Relaxed structures: P6/mmm YCo5(11-21) on Pbcn AlTaO4(010)

1 cell of YCo5(11-21) on 2 of AlTaO4(010), with [2-1-1-3] along [10-1]; the film is strained by +4.7% and +3.2% in the plane and −4.3% along its normal. The learned potential PET-MAD placed the film on the substrate, for up to three pairs of terminations. DFT then relaxed up to 6 Å on each side of the interface, with the rest of the substrate held and the rest of the film rigid, and the same atoms of each slab alone.

The interface (16 Al, 30 Co, 64 O, 16 Ta and 6 Y atoms), relaxed in r2SCAN+rVV10:
132
Lattice="4.4625 4.7488 0 -4.4625 4.7488 0 0 0 48" pbc="T T F"
O -1.179 2.503 6.904
O -3.282 4.622 6.903
O 1.18 4.622 6.903
O -1.179 7.251 6.904
Al 0 1.188 7.265
Al 0 5.936 7.265
Ta -2.231 3.562 8.085
Ta 2.231 3.562 8.085
O 0.964 2.085 8.444
O -0.965 5.04 8.445
O 3.498 5.04 8.445
O 0.964 6.834 8.444
O -1.238 2.721 9.823
O -3.224 4.404 9.823
O 1.238 4.404 9.823
O -1.238 7.47 9.823
Ta -0.001 1.187 10.124
Ta -0.001 5.936 10.124
Al -2.232 3.561 11.191
Al 2.231 3.561 11.191
O 1.19 2.018 11.329
O -1.188 5.104 11.331
O 3.275 5.104 11.331
O 1.19 6.766 11.329
O -1.193 2.737 12.609
O -3.27 4.386 12.609
O 1.193 4.386 12.609
O -1.193 7.486 12.609
Al -2.231 5.936 12.696
Al 2.231 5.936 12.696
Ta 0 3.562 13.86
Ta 0 8.31 13.86
O 1.221 1.987 14.074
O -1.221 5.136 14.074
O 3.242 5.136 14.074
O 1.221 6.736 14.074
O -1.01 2.762 15.487
O -3.452 4.362 15.487
O 1.01 4.362 15.487
O -1.01 7.51 15.487
Ta -2.231 5.936 15.701
Ta 2.231 5.936 15.701
Al 0 3.562 16.865
Al 0 8.31 16.865
O 1.039 2.011 16.953
O -1.039 5.112 16.953
O 3.424 5.112 16.953
O 1.039 6.76 16.953
O -1.039 2.737 18.238
O -3.424 4.386 18.238
O 1.039 4.386 18.238
O -1.039 7.486 18.238
Al 0 1.187 18.326
Al 0 5.936 18.326
Ta -2.231 3.562 19.489
Ta 2.231 3.562 19.489
O 1.01 1.987 19.703
O -1.01 5.136 19.703
O 3.452 5.136 19.703
O 1.01 6.736 19.703
O -1.221 2.762 21.117
O -3.242 4.362 21.117
O 1.221 4.362 21.117
O -1.221 7.51 21.117
Ta 0 1.187 21.331
Ta 0 5.936 21.331
Al -2.231 3.562 22.494
Al 2.231 3.562 22.494
O 1.193 2.011 22.582
O -1.193 5.112 22.582
O 3.27 5.112 22.582
O 1.193 6.76 22.582
O -1.194 2.732 23.866
O -3.275 4.383 23.866
O 1.186 4.382 23.859
Al 2.229 5.935 23.95
O -1.194 7.481 23.867
Al -2.235 5.936 23.974
Ta -0.01 3.576 25.102
Ta -0.021 8.335 25.106
O 1.225 2.006 25.348
O -1.236 5.116 25.338
O 3.229 5.11 25.314
O 1.22 6.731 25.315
O -3.49 4.399 26.746
O -0.983 2.698 26.758
O 0.914 4.398 26.761
O -0.931 7.437 26.765
Ta -2.247 5.965 27.006
Ta 2.16 5.972 26.952
Al -0.05 3.546 28.063
Al 0.035 8.327 28.072
O 3.217 4.918 28.154
O 1.173 2.127 28.297
O -1.242 4.967 28.286
O 1.186 6.835 28.287
Co -0.359 4.965 30.141
Co 0.525 2.528 30.234
Co -3.075 4.943 30.159
Co 0.448 7.255 30.249
Y 2.697 4.83 30.297
Co -1.659 3.17 31.159
Co 0.522 3.939 32.135
Co 0.58 8.678 32.118
Co -0.238 1.524 32.197
Y -1.694 6.262 32.234
Co 1.258 6.343 32.251
Co 2.757 4.584 33.221
Y -1.687 2.885 34.212
Co 1.282 2.901 34.183
Co -3.936 5.249 34.172
Co 0.521 5.24 34.179
Co -0.202 7.646 34.159
Co -1.708 5.944 35.198
Co 0.524 1.874 36.193
Co -3.195 4.248 36.193
Co -0.22 4.248 36.193
Y 2.755 4.248 36.193
Co 0.523 6.623 36.193
Co -1.708 2.553 37.187
Co -0.22 0.858 38.181
Co 0.524 3.232 38.181
Y -1.708 5.606 38.181
Co 1.267 5.606 38.181
Co 0.523 7.981 38.181
Co 2.755 3.911 39.176
Y -1.708 2.216 40.17
Co 1.267 2.216 40.17
Co -3.939 4.59 40.17
Co 0.524 4.59 40.17
Co -0.22 6.965 40.17
Co -1.708 5.269 41.164

The strained slab of P6/mmm YCo5(11-21) alone (30 Co and 6 Y atoms), relaxed in r2SCAN+rVV10:
36
Lattice="4.4625 4.7488 0 -4.4625 4.7488 0 0 0 24" pbc="T T F"
Co 0.452 2.521 6.553
Y 2.733 4.732 6.562
Co -3.063 4.974 6.597
Co -0.398 4.975 6.599
Co 0.554 7.269 6.553
Co -1.731 3.171 7.421
Co -0.263 1.462 8.434
Co 1.261 6.209 8.434
Co 0.508 3.879 8.458
Co 0.492 8.629 8.457
Y -1.731 6.226 8.584
Co 2.731 4.535 9.476
Y -1.731 2.834 10.476
Co 1.233 2.879 10.519
Co -3.974 5.22 10.48
Co 0.513 5.219 10.48
Co -0.231 7.627 10.516
Co -1.731 5.914 11.503
Co 0.5 1.844 12.497
Co -3.219 4.218 12.497
Co -0.244 4.218 12.497
Y 2.732 4.218 12.497
Co 0.5 6.593 12.497
Co -1.731 2.523 13.492
Co -0.243 0.828 14.486
Co 0.5 3.202 14.486
Y -1.731 5.576 14.486
Co 1.244 5.576 14.486
Co 0.5 7.951 14.486
Co 2.731 3.881 15.48
Y -1.731 2.186 16.475
Co 1.244 2.186 16.475
Co -3.962 4.56 16.475
Co 0.5 4.56 16.475
Co -0.243 6.934 16.475
Co -1.731 5.239 17.469

The interface (16 Al, 30 Co, 64 O, 16 Ta and 6 Y atoms), relaxed in r2SCAN+rVV10:
132
Lattice="4.4625 4.7488 0 -4.4625 4.7488 0 0 0 48" pbc="T T F"
O -1.179 2.503 7.303
O -3.282 4.622 7.302
O 1.18 4.622 7.302
O -1.179 7.251 7.303
Al 0 1.188 7.664
Al 0 5.936 7.664
Ta -2.231 3.562 8.485
Ta 2.231 3.562 8.485
O 0.964 2.085 8.844
O -0.965 5.04 8.845
O 3.498 5.04 8.845
O 0.964 6.834 8.844
O -1.238 2.721 10.223
O -3.224 4.404 10.223
O 1.238 4.404 10.223
O -1.238 7.47 10.223
Ta -0.001 1.187 10.524
Ta -0.001 5.936 10.524
Al -2.232 3.561 11.591
Al 2.231 3.561 11.591
O 1.19 2.018 11.729
O -1.188 5.104 11.731
O 3.275 5.104 11.731
O 1.19 6.766 11.729
O -1.193 2.737 13.008
O -3.27 4.386 13.008
O 1.193 4.386 13.008
O -1.193 7.486 13.008
Al -2.231 5.936 13.096
Al 2.231 5.936 13.096
Ta 0 3.562 14.259
Ta 0 8.31 14.259
O 1.221 1.987 14.473
O -1.221 5.136 14.473
O 3.242 5.136 14.473
O 1.221 6.736 14.473
O -1.01 2.762 15.887
O -3.452 4.362 15.887
O 1.01 4.362 15.887
O -1.01 7.51 15.887
Ta -2.231 5.936 16.101
Ta 2.231 5.936 16.101
Al 0 3.562 17.265
Al 0 8.31 17.265
O 1.039 2.011 17.352
O -1.039 5.112 17.352
O 3.424 5.112 17.352
O 1.039 6.76 17.352
O -1.039 2.737 18.638
O -3.424 4.386 18.638
O 1.039 4.386 18.638
O -1.039 7.486 18.638
Al 0 1.187 18.725
Al 0 5.936 18.725
Ta -2.231 3.562 19.889
Ta 2.231 3.562 19.889
O 1.01 1.987 20.103
O -1.01 5.136 20.103
O 3.452 5.136 20.103
O 1.01 6.736 20.103
O -1.221 2.762 21.516
O -3.242 4.362 21.516
O 1.221 4.362 21.516
O -1.221 7.51 21.516
Ta 0 1.187 21.73
Ta 0 5.936 21.73
Al -2.231 3.562 22.894
Al 2.231 3.562 22.894
O 1.193 2.011 22.982
O -1.193 5.112 22.982
O 3.27 5.112 22.982
O 1.193 6.76 22.982
O -1.187 2.74 24.283
O -3.271 4.391 24.263
O 1.182 4.379 24.281
Al -2.232 5.94 24.339
O -1.188 7.486 24.258
Al 2.233 5.927 24.384
Ta -0.009 3.56 25.535
Ta 0.03 8.271 25.503
O 1.234 2.011 25.715
O -1.227 5.135 25.717
O 1.232 6.746 25.736
O 3.218 5.101 25.753
O -3.514 4.436 27.127
O -0.933 2.686 27.172
O 0.902 4.432 27.23
O -0.924 7.443 27.172
Ta -2.226 5.944 27.322
Ta 2.287 5.849 27.439
Al 0.053 8.304 28.478
O 1.272 2.205 28.63
Al -0.037 3.517 28.552
O 1.255 6.927 28.613
O 3.286 4.92 28.713
O -1.322 4.982 28.697
Co -2.278 3.534 30.021
Y -2.424 6.313 30.637
Co -0.285 9.052 30.837
Co 0.549 6.79 30.906
Co -0.924 1.96 31.005
Co -0.178 4.263 30.971
Co 1.964 4.968 31.825
Co 0.613 3.147 32.761
Co -0.99 7.981 32.773
Co -0.19 0.829 32.866
Y -2.437 3.274 32.903
Co -0.201 5.677 32.877
Co -2.388 6.296 33.825
Co -0.153 2.271 34.837
Y 2.057 4.6 34.826
Co -3.876 4.693 34.91
Co -0.902 4.689 34.916
Co -0.152 7.051 34.862
Co -2.371 2.964 35.877
Co -0.883 1.268 36.872
Co -0.14 3.643 36.872
Y -2.371 6.017 36.872
Co 0.604 6.017 36.872
Co -0.14 8.392 36.872
Co 2.092 4.322 37.866
Co -0.14 0.252 38.861
Y -2.371 2.626 38.861
Co 0.604 2.626 38.861
Co -0.14 5.001 38.861
Co -0.883 7.375 38.861
Co -2.371 5.68 39.855
Co -0.14 1.61 40.849
Co -0.883 3.984 40.849
Y 2.092 3.984 40.849
Co -0.14 6.359 40.849
Co 0.604 8.733 40.849

The strained slab of P6/mmm YCo5(11-21) alone (30 Co and 6 Y atoms), relaxed in r2SCAN+rVV10:
36
Lattice="4.4625 4.7488 0 -4.4625 4.7488 0 0 0 24" pbc="T T F"
Co -2.352 3.727 6.684
Co -1.002 2.005 7.547
Y -2.353 6.74 7.48
Co 0.759 6.754 7.547
Co -0.229 4.408 7.557
Co -0.013 9.157 7.557
Co 2.11 4.988 8.38
Co 0.671 3.364 9.44
Co -0.913 8.113 9.44
Co -0.115 1.016 9.476
Y -2.352 3.4 9.507
Co -0.128 5.765 9.476
Co -2.352 6.439 10.479
Co -0.125 2.354 11.471
Y 2.11 4.723 11.461
Co -3.851 4.765 11.505
Co -0.853 4.765 11.505
Co -0.117 7.103 11.471
Co -2.352 3.052 12.497
Co -0.865 1.357 13.492
Co -0.121 3.731 13.492
Y -2.352 6.106 13.492
Co 0.623 6.106 13.492
Co -0.121 8.48 13.492
Co 2.11 4.41 14.486
Co -0.121 0.34 15.48
Y -2.352 2.715 15.48
Co 0.623 2.715 15.48
Co -0.121 5.089 15.48
Co -0.865 7.463 15.48
Co -2.352 5.768 16.475
Co -0.121 1.698 17.469
Co -0.865 4.073 17.469
Y 2.11 4.073 17.469
Co -0.121 6.447 17.469
Co 0.623 8.822 17.469
